Relaxed structures from a DFT study of the reaction O-H* + Ti(NMe2)4 → O-Ti(NMe2)3* + HNMe2 (first ligand exchange) on amorphous Ta2O5 with 4.7 OH per nm²

They can include metastable forms and reference structures, such as a clean host or a free molecule. Learned potentials proposed many of the starting structures, and made any amorphous part.

A slab (C6H29N3O66Ta24Ti), relaxed in r2SCAN+rVV10 with the first 49 atoms held:
129
Lattice="11.1278 0 0 -0.443 11.4116 0 0 0 32.5" pbc="T T F"
H 3.724 9.519 6
H 2.882 7.387 6.176
O 2.842 9.295 6.318
O 2.924 6.495 6.567
H 0.595 9.244 6.573
H 1.854 0.684 7.546
O 0.745 9.534 7.479
H 6.773 5.905 7.679
O 9.882 7.999 7.74
O 7.698 6.181 7.752
O 4.599 10.291 7.785
O 2.536 0.328 8.125
O 4.84 5.154 8.054
Ta 2.679 9.712 8.248
Ta 3.183 6.081 8.387
O 7.596 0.341 8.471
O 9.711 10.951 8.577
H 5.228 4.593 8.747
O 1.61 5.16 8.701
O 10.525 2.332 8.774
O 10.202 5.142 8.752
Ta 9.133 6.652 8.841
O 3.209 7.957 8.753
Ta 5.841 0.005 9.033
O 1.934 2.64 8.963
Ta 10.502 9.309 9.037
O 4.866 1.625 9.154
Ta 9.224 1.087 9.33
Ta 0.371 3.85 9.551
O 7.918 2.576 9.663
O 1.227 9.525 9.707
Ta 3.028 1.444 9.814
O 8.508 8.423 9.819
O 3.427 10.754 9.916
O -0.254 7.551 10.129
O 3.652 5.793 10.381
O 8.093 5.995 10.474
O 5.946 4.169 10.618
O 5.814 10.594 10.649
Ta 7.89 4.029 10.814
O 9.86 3.814 10.904
O 9.649 0.663 11.041
O 5.704 8.032 10.97
O 10.435 9.963 11.014
O 1.763 1.004 11.234
O 3.557 2.826 11.165
O 1.224 3.877 11.188
Ta 7.494 7.897 11.373
O 2.809 8.551 11.393
Ta 4.327 4.608 11.547
Ta 0.817 8.421 11.542
Ta 4.374 9.524 11.605
Ta -0.204 11.403 12.215
O 1.229 6.725 12.36
O 7.72 9.406 12.468
O 3.761 11.227 12.503
O -0.055 2.029 12.562
O 7.999 3.512 12.589
Ta 1.935 2.723 12.713
O 10.243 8.098 12.747
O 1.004 9.985 12.714
O 2.919 4.608 12.943
O 5.379 5.496 12.892
Ta 10.027 3.588 12.996
O 9.954 5.435 12.988
O 7.706 6.835 13
O 4.821 9.038 13.343
O 3.547 2.313 13.715
O 9.713 11.103 13.699
O 1.624 0.877 13.758
O 0.781 3.931 13.815
Ta 1.741 5.847 13.996
Ta 3.474 0.392 14.076
Ta 9.663 7.003 14.091
O 2.966 7.284 14.183
Ta 8.209 10.149 14.164
O 6.72 11.298 14.243
Ta 6.48 5.971 14.328
O 9.41 3.208 14.774
O 0.172 6.612 14.944
O 8.675 8.478 14.978
O 2.872 10.109 15.037
O 8.327 5.711 15.147
Ta 3.967 8.568 15.125
O 5.632 7.285 15.221
O 6.259 4.367 15.356
O 4.831 0.806 15.452
H 3.131 4.447 15.748
O 2.514 5.183 15.691
Ta 8.02 3.807 15.913
Ta 6.534 0.361 16.057
O 5.394 9.719 16.138
O 7.353 2.046 16.222
O 7.998 10.74 16.178
H 6.061 9.119 16.492
H 3.085 6.85 16.734
O 3.383 7.776 16.771
H 8.384 10.28 16.927
H 0.739 5.737 17.203
H -0.142 8.091 17.239
H 7.729 7.223 17.292
O 8.541 4.274 17.599
H 6.045 7.191 17.851
O 6.364 0.168 17.97
C 7.075 7.43 18.149
C 0.439 5.664 18.251
C 10.71 7.93 18.289
H 7.128 8.517 18.345
H 0.178 4.615 18.447
H 5.466 10.834 18.367
H 9.83 8.53 18.527
N 10.442 6.537 18.553
H 1.306 5.907 18.88
H 0.419 8.291 18.901
Ti 8.942 5.518 19.012
N 7.486 6.681 19.318
H 7.358 3.77 20.22
H 5.597 6.663 20.254
C 6.644 6.921 20.465
N 9.274 4.556 20.597
H 8.518 2.593 20.844
H 6.667 7.98 20.757
C 8.195 3.64 20.916
H 0.081 5.107 21.149
H 6.986 6.329 21.314
H 10.827 3.393 21.423
C 10.424 4.416 21.454
H 7.81 3.811 21.93
H 10.165 4.633 22.5
